Relaxed structures: Fm-3m Pt(110) on Ia-3 La2O3(110)

8 cells of Pt(110) on 1 of La2O3(110), with [1-12] along [1-1-1]; the film is strained by +1.8% and +1.8% in the plane and −1.8% along its normal. The learned potential PET-MAD placed the film on the substrate, for up to three pairs of terminations. DFT then relaxed up to 6 Å on each side of the interface, with the rest of the substrate held and the rest of the film rigid, and the same atoms of each slab alone.

The interface (La40O60Pt72), relaxed in r2SCAN+rVV10:
172
Lattice="9.8162 0 0 -3.2721 9.2548 0 0 0 44.8" pbc="T T F"
La 1.867 5.608 7.019
O 5.573 0.933 7.07
O 5.866 8.563 7.115
O 4.21 5.542 7.202
La -1.835 7.83 7.226
La 4.71 3.201 7.259
O -0.43 5.976 7.31
La 7.859 1.274 7.421
O 2.182 3.456 7.422
O 6.941 3.511 7.517
O -0.828 9.176 8.735
La 4.751 7.072 8.817
O 2.235 6.875 8.899
O -0.577 2.401 9.044
La -1.573 4.601 9.04
O 7.155 6.83 9.14
La 1.604 9.248 9.091
O 7.274 0.117 9.387
La 1.767 2.192 9.352
O 4.268 2.349 9.372
La -1.453 7.955 10.931
O 7.106 3.474 10.963
O 4.337 5.976 10.953
La 8.341 1.429 11.128
O -0.543 5.659 11.073
La 1.822 6.041 11.129
O 2.224 3.686 11.201
O 0.886 0.883 11.28
La 4.739 3.617 11.338
O 0.866 8.359 11.265
O 4.167 9.246 12.81
La 7.994 4.759 12.882
O -2.488 7.166 12.899
O 4.056 2.019 13.02
La 1.636 2.314 13.11
La 4.908 6.941 13.11
O -0.784 2.609 13.199
O 2.488 6.716 13.32
La 1.822 9.123 13.338
O 5.649 4.636 13.41
La 8.367 1.025 14.885
O 1.041 0.953 15.046
O 2.377 3.726 14.956
O -0.895 5.52 14.971
La 4.722 3.207 15.114
La -1.823 7.834 15.114
O 0.551 8.241 15.181
O 5.993 1.169 15.271
La 1.45 5.916 15.342
O 5.503 7.937 15.256
O 5.76 4.558 16.817
O 8.775 2.271 16.907
La 1.45 2.446 16.889
O 2.721 7.071 17.028
La 4.908 0 17.117
La -1.636 4.627 17.117
O 3.823 2.184 17.207
La 5.095 6.809 17.346
O -2.231 6.984 17.328
O 0.784 4.697 17.418
La 5.095 3.339 18.893
O 1.041 1.318 18.978
O 0.551 8.085 18.963
O 5.993 1.014 19.053
La 8.367 1.421 19.121
La 1.822 6.048 19.121
O 5.503 8.302 19.189
O 7.439 3.735 19.264
O 4.167 5.529 19.279
La -1.823 8.23 19.349
O 0.89 4.64 20.824
La 4.71 0.135 20.891
O 4.064 2.552 20.903
O 7.338 6.652 21.044
La 1.643 2.332 21.085
La 4.907 6.937 21.131
O 2.481 7.245 21.231
O 9.045 2.083 21.326
La -1.441 4.498 21.341
O 2.369 0.024 21.468
La 1.819 5.668 22.945
O 5.603 0.886 22.97
O 4.291 5.58 23.044
O 5.651 8.29 22.998
La 4.742 3.24 23.124
O 2.207 3.329 23.21
O 7.131 3.604 23.206
La -1.83 7.832 23.182
La 7.959 1.232 23.335
O -0.557 5.773 23.297
La 4.743 6.999 24.936
O -0.627 2.337 25.008
O 2.252 6.879 24.961
O -0.896 9.223 24.953
O 4.189 2.293 25.149
La -1.596 4.596 25.077
O 7.097 6.687 25.07
La 1.581 9.217 25.081
La 1.753 2.233 25.204
O 3.974 9.221 25.183
Pt 9 2.227 27.142
Pt 2.303 6.781 27.086
Pt 7.225 6.825 27.148
Pt -0.912 9.089 27.123
Pt 4.132 2.26 27.219
Pt 0.789 4.518 27.192
Pt 5.668 4.536 27.193
Pt 4.03 9.198 27.222
Pt 1.63 2.203 28.396
Pt 6.542 2.254 28.397
Pt 3.216 4.529 28.374
Pt 8.13 4.523 28.38
Pt -0.108 6.792 28.358
Pt 4.78 6.826 28.354
Pt 1.556 9.129 28.372
Pt 6.474 9.145 28.382
Pt 2.361 6.819 29.735
Pt -0.883 9.121 29.742
Pt 4.043 2.194 29.8
Pt 8.954 2.191 29.767
Pt 7.277 6.823 29.765
Pt 4.012 9.141 29.79
Pt 0.747 4.487 29.872
Pt 5.663 4.529 29.869
Pt 1.58 2.166 31.149
Pt 6.487 2.18 31.139
Pt 3.201 4.515 31.13
Pt 8.114 4.508 31.145
Pt -0.073 6.835 31.12
Pt 4.826 6.844 31.129
Pt 1.566 9.127 31.135
Pt 6.481 9.13 31.128
Pt 4.025 2.195 32.529
Pt 8.933 2.195 32.529
Pt 0.753 4.509 32.529
Pt 5.661 4.509 32.529
Pt 2.389 6.822 32.529
Pt 7.297 6.822 32.529
Pt -0.883 9.136 32.529
Pt 4.025 9.136 32.529
Pt 1.573 2.197 33.863
Pt 6.481 2.197 33.863
Pt 3.209 4.51 33.863
Pt 8.117 4.51 33.863
Pt -0.063 6.824 33.863
Pt 4.845 6.824 33.863
Pt 1.573 9.138 33.863
Pt 6.481 9.138 33.863
Pt 4.029 2.198 35.203
Pt 8.938 2.198 35.203
Pt 0.757 4.511 35.203
Pt 5.665 4.511 35.203
Pt 2.393 6.825 35.203
Pt 7.302 6.825 35.203
Pt -0.879 9.139 35.203
Pt 4.029 9.139 35.203
Pt 1.582 2.196 36.713
Pt 6.49 2.196 36.713
Pt 3.218 4.509 36.713
Pt 8.126 4.509 36.713
Pt -0.055 6.823 36.713
Pt 4.854 6.823 36.713
Pt 1.581 9.137 36.713
Pt 6.49 9.137 36.713
Pt 4.038 2.197 37.821
Pt 8.946 2.197 37.821
Pt 0.766 4.51 37.821
Pt 5.674 4.51 37.821
Pt 2.402 6.824 37.821
Pt 7.31 6.824 37.821
Pt -0.87 9.138 37.821
Pt 4.038 9.138 37.821

The strained slab of Fm-3m Pt(110) alone (Pt72), relaxed in r2SCAN+rVV10:
72
Lattice="9.8162 0 0 -3.2721 9.2548 0 0 0 24" pbc="T T F"
Pt 4.053 2.21 6.726
Pt 8.961 2.21 6.726
Pt 0.781 4.523 6.726
Pt 5.689 4.525 6.726
Pt 2.417 6.838 6.726
Pt 7.325 6.838 6.726
Pt -0.856 9.15 6.726
Pt 4.052 9.152 6.726
Pt 1.593 2.205 7.798
Pt 6.501 2.206 7.798
Pt 3.229 4.519 7.798
Pt 8.137 4.519 7.798
Pt -0.043 6.832 7.798
Pt 4.865 6.833 7.798
Pt 1.593 9.146 7.798
Pt 6.501 9.146 7.798
Pt 4.019 2.18 9.356
Pt 8.927 2.18 9.356
Pt 0.747 4.493 9.356
Pt 5.655 4.493 9.356
Pt 2.383 6.807 9.356
Pt 7.291 6.807 9.356
Pt -0.889 9.121 9.356
Pt 4.019 9.121 9.356
Pt 1.561 2.177 10.611
Pt 6.469 2.177 10.611
Pt 3.197 4.49 10.611
Pt 8.105 4.49 10.611
Pt -0.075 6.804 10.612
Pt 4.833 6.804 10.611
Pt 1.561 9.118 10.611
Pt 6.469 9.118 10.612
Pt 4.016 2.179 12.015
Pt 8.924 2.179 12.015
Pt 0.744 4.493 12.015
Pt 5.652 4.493 12.015
Pt 2.38 6.806 12.015
Pt 7.288 6.806 12.015
Pt -0.892 9.12 12.015
Pt 4.016 9.12 12.015
Pt 1.564 2.181 13.349
Pt 6.472 2.181 13.349
Pt 3.2 4.494 13.349
Pt 8.108 4.494 13.349
Pt -0.072 6.808 13.349
Pt 4.836 6.808 13.349
Pt 1.564 9.122 13.349
Pt 6.472 9.122 13.349
Pt 4.02 2.182 14.689
Pt 8.928 2.182 14.689
Pt 0.748 4.495 14.689
Pt 5.656 4.495 14.689
Pt 2.384 6.809 14.689
Pt 7.293 6.809 14.689
Pt -0.888 9.123 14.689
Pt 4.02 9.123 14.689
Pt 1.573 2.18 16.199
Pt 6.481 2.18 16.199
Pt 3.209 4.493 16.199
Pt 8.117 4.493 16.199
Pt -0.063 6.807 16.199
Pt 4.845 6.807 16.199
Pt 1.573 9.121 16.199
Pt 6.481 9.121 16.199
Pt 4.029 2.181 17.306
Pt 8.937 2.181 17.306
Pt 0.757 4.494 17.306
Pt 5.665 4.494 17.306
Pt 2.393 6.808 17.306
Pt 7.301 6.808 17.306
Pt -0.879 9.122 17.306
Pt 4.029 9.122 17.306

The interface (La40O60Pt72), relaxed in r2SCAN+rVV10:
172
Lattice="9.8162 0 0 -3.2721 9.2548 0 0 0 44.8" pbc="T T F"
O 0.89 4.561 6.999
La 4.711 0.272 7.055
O 4.1 2.507 7.067
O 7.115 6.402 7.199
La 1.665 2.4 7.287
La 4.948 6.988 7.26
O 2.652 7.501 7.279
La -1.365 4.477 7.446
O -0.659 2.122 7.536
O 2.568 0.045 7.61
La 1.816 5.771 8.775
O 5.628 8.332 8.942
O 5.627 0.937 9.028
O 4.325 5.663 8.982
La -1.796 7.83 9.065
La 4.753 3.272 9.162
O 2.262 3.368 9.307
O 7.13 3.611 9.258
O -0.551 5.779 9.259
La 8.031 1.32 9.373
O 2.236 6.903 10.922
O -0.788 9.168 10.857
La 4.723 7.082 10.954
O -0.532 2.456 11.08
La 4.898 0.006 11.16
La -1.616 4.638 11.16
O 7.094 6.813 11.21
La 1.826 2.185 11.37
O 4.312 2.358 11.37
O 7.343 0.053 11.453
La -1.45 7.966 12.911
O 7.095 3.458 12.982
O 4.314 5.945 12.997
La 8.367 1.421 13.14
O -0.551 5.642 13.072
La 1.822 6.048 13.14
O 2.231 3.675 13.207
O 0.895 0.901 13.297
O 0.895 8.362 13.282
La 4.722 3.602 13.368
O 4.167 9.246 14.843
La 7.994 4.759 14.915
O -2.488 7.166 14.933
O 4.056 2.019 15.054
La 1.636 2.314 15.143
La 4.908 6.941 15.143
O -0.784 2.609 15.233
O 5.649 4.636 15.444
O 2.488 6.716 15.354
La 1.822 9.123 15.372
La 8.367 1.025 16.919
O 2.377 3.726 16.989
O -0.895 5.52 17.004
O 1.041 0.953 17.079
La 4.722 3.207 17.147
La -1.823 7.834 17.147
O 0.551 8.241 17.215
O 5.993 1.169 17.305
O 5.503 7.937 17.29
La 1.45 5.916 17.375
O 8.775 2.271 18.94
La 1.45 2.446 18.922
O 5.76 4.558 18.851
O 2.721 7.071 19.061
La 4.908 0 19.151
O 3.823 2.184 19.24
La -1.636 4.627 19.151
La 5.095 6.809 19.379
O -2.231 6.984 19.361
O 0.784 4.697 19.451
La 5.1 3.329 20.924
O 1.044 1.313 20.994
O 0.556 8.092 21.015
O 5.994 0.995 21.097
La 8.36 1.406 21.122
La 1.832 6.053 21.163
O 5.497 8.292 21.238
O 7.44 3.737 21.284
O 4.174 5.515 21.322
La -1.827 8.236 21.365
O 4.072 2.513 22.928
O 0.909 4.662 22.889
La 4.731 0.111 22.968
La 1.645 2.335 23.147
O 7.339 6.695 23.079
La 4.904 6.897 23.204
O 2.506 7.243 23.242
O 9.054 2.083 23.309
La -1.448 4.51 23.382
O 2.376 0.026 23.457
O 5.727 0.92 25.019
O 4.253 5.527 25.04
La 1.792 5.722 24.969
O 5.671 8.288 25.013
La 4.717 3.188 25.135
O 7.112 3.521 25.086
O -0.596 5.875 25.141
La -1.79 7.907 25.095
La 8.052 1.236 25.228
O 2.253 3.378 25.155
Pt 4.125 5.709 27.15
Pt 5.658 8.067 27.147
Pt 5.597 0.986 27.162
Pt 0.715 1.097 27.235
Pt 2.33 3.324 27.209
Pt 7.273 3.474 27.195
Pt -0.813 5.734 27.203
Pt 0.784 8.004 27.234
Pt 3.163 1.03 28.4
Pt 8.07 1.104 28.417
Pt -0.099 3.386 28.413
Pt 4.817 3.353 28.401
Pt 1.629 5.687 28.387
Pt 6.522 5.758 28.408
Pt -1.69 8.048 28.405
Pt 3.216 7.979 28.393
Pt 5.625 1.042 29.78
Pt 2.372 3.357 29.8
Pt 7.266 3.386 29.797
Pt -0.882 5.685 29.801
Pt 4.037 5.676 29.773
Pt 5.64 8.016 29.776
Pt 0.712 1.049 29.911
Pt 0.73 7.972 29.907
Pt 3.202 7.984 31.148
Pt 3.197 1.063 31.156
Pt 8.064 1.058 31.171
Pt -0.096 3.379 31.158
Pt 4.826 3.369 31.162
Pt 1.572 5.658 31.156
Pt 6.453 5.68 31.154
Pt -1.74 7.974 31.17
Pt 0.734 1.055 32.555
Pt 5.642 1.055 32.555
Pt 2.37 3.368 32.555
Pt 7.278 3.368 32.555
Pt -0.902 5.682 32.555
Pt 4.006 5.682 32.555
Pt 0.734 7.996 32.555
Pt 5.642 7.996 32.555
Pt 3.189 1.056 33.889
Pt 8.098 1.056 33.889
Pt -0.083 3.37 33.889
Pt 4.825 3.37 33.889
Pt 1.553 5.684 33.889
Pt 6.462 5.684 33.889
Pt -1.719 7.997 33.889
Pt 3.189 7.997 33.889
Pt 0.738 1.058 35.229
Pt 5.646 1.058 35.229
Pt 2.374 3.371 35.229
Pt 7.282 3.371 35.229
Pt -0.898 5.685 35.229
Pt 4.01 5.685 35.229
Pt 0.738 7.999 35.229
Pt 5.646 7.999 35.229
Pt 3.198 1.055 36.739
Pt 8.106 1.055 36.739
Pt -0.074 3.369 36.739
Pt 4.834 3.369 36.739
Pt 1.562 5.683 36.739
Pt 6.47 5.683 36.739
Pt -1.71 7.996 36.739
Pt 3.198 7.996 36.739
Pt 0.746 1.056 37.846
Pt 5.655 1.056 37.846
Pt 2.382 3.37 37.846
Pt 7.291 3.37 37.846
Pt -0.89 5.684 37.846
Pt 4.019 5.684 37.846
Pt 0.746 7.997 37.846
Pt 5.655 7.997 37.846
